Relaxed surfaces of MgAl2C2 (P-3m1)

Miller indices refer to the conventional cell with roughly a = 3.4 Å, c = 5.8 Å. A slab's termination, or an adsorbate's site, needn't be the most stable one. Unless it was free, the lattice is the bulk crystal's, which may come from another functional.

A (0001) slab (6 Al, 6 C and 3 Mg atoms), relaxed in r2SCAN+rVV10:
15
Lattice="3.3696 0 0 -1.6848 2.9181 0 0 0 29.9062" pbc="T T F"
Al 0 1.945 7.177
C 1.685 0.973 7.599
Mg 0 0 9.177
C 0 1.945 10.741
Al 1.685 0.973 11.202
Al 0 1.945 12.932
C 1.685 0.973 13.395
Mg 0 0 14.953
C 0 1.945 16.511
Al 1.685 0.973 16.974
Al 0 1.945 18.705
C 1.685 0.973 19.165
Mg 0 0 20.729
C 0 1.945 22.308
Al 1.685 0.973 22.729

A (01-11) slab (12 Al, 12 C and 6 Mg atoms), relaxed in r2SCAN+rVV10:
30
Lattice="3.3696 0 0 -1.6848 6.467 0 0 0 28.9882" pbc="T T F"
Al 1.685 3.71 7.334
C 0 4.608 7.78
Mg 0 0.115 7.939
C 1.685 1.841 8.161
Al 0 2.624 8.854
Al 0 5.098 9.742
C 1.684 5.941 10.414
Mg 1.685 1.311 10.619
C 0 3.143 10.785
Al 1.685 4.002 11.415
Al 1.685 6.408 12.372
C 1.685 0.797 13.021
Mg 0 2.636 13.187
C 1.685 4.466 13.365
Al 0 5.314 14.022
Al 1.685 1.269 14.966
C 0 2.118 15.623
Mg 1.685 3.948 15.801
C 0 5.786 15.967
Al 0 0.176 16.616
Al 0 2.582 17.573
C 1.685 3.441 18.203
Mg 0 5.273 18.369
C 0 0.643 18.574
Al 1.685 1.486 19.246
Al 1.685 3.96 20.134
C 0 4.743 20.827
Mg 0 0.002 21.049
C 1.685 1.976 21.208
Al 0 2.874 21.654

A (01-12) slab (24 Al, 24 C and 12 Mg atoms), relaxed in r2SCAN+rVV10:
60
Lattice="6.7391 0 0 0 8.2078 0 0 0 26.6309" pbc="T T F"
Mg 0 7.691 7.287
Al 0 5.089 7.439
Al 3.37 5.422 7.434
C 1.603 6.227 7.6
C 5.136 6.227 7.6
C 3.37 3.873 8.822
C 0 3.761 8.903
Mg 1.747 2.174 9.194
Mg 4.993 2.174 9.194
Al 1.685 4.821 9.24
Al 5.055 4.821 9.24
Al 1.772 7.475 9.215
Al 4.968 7.475 9.215
C 0 0.255 9.494
C 3.37 0.312 9.672
C 1.695 5.951 10.88
C 5.044 5.951 10.88
Al 0 6.938 11.146
Al 3.37 6.986 11.225
Al 0 1.341 11.255
Al 3.37 1.371 11.348
Mg 0 4.117 11.317
Mg 3.37 4.183 11.339
C 1.669 2.365 11.692
C 5.07 2.365 11.692
C 0 8.019 12.833
C 3.37 8.039 12.913
Al 1.668 0.835 13.218
Al 5.071 0.835 13.218
Mg 1.66 6.225 13.315
Mg 5.079 6.225 13.315
Al 1.668 3.407 13.413
Al 5.071 3.407 13.413
C 3.37 4.411 13.718
C 0 4.431 13.798
C 1.669 1.877 14.939
C 5.07 1.877 14.939
Mg 0 0.125 15.314
Mg 3.37 0.06 15.292
Al 3.37 2.871 15.283
Al 0 2.901 15.376
Al 3.37 5.464 15.406
Al 0 5.512 15.485
C 1.695 6.499 15.751
C 5.044 6.499 15.751
C 3.37 3.93 16.959
C 0 3.987 17.137
Mg 1.747 2.068 17.437
Mg 4.993 2.068 17.437
Al 1.772 4.975 17.416
Al 4.968 4.975 17.416
Al 1.685 7.629 17.391
Al 5.055 7.629 17.391
C 0 0.481 17.728
C 3.37 0.369 17.809
C 1.603 6.223 19.031
C 5.136 6.223 19.031
Al 3.37 7.028 19.197
Al 0 7.361 19.191
Mg 0 4.759 19.344
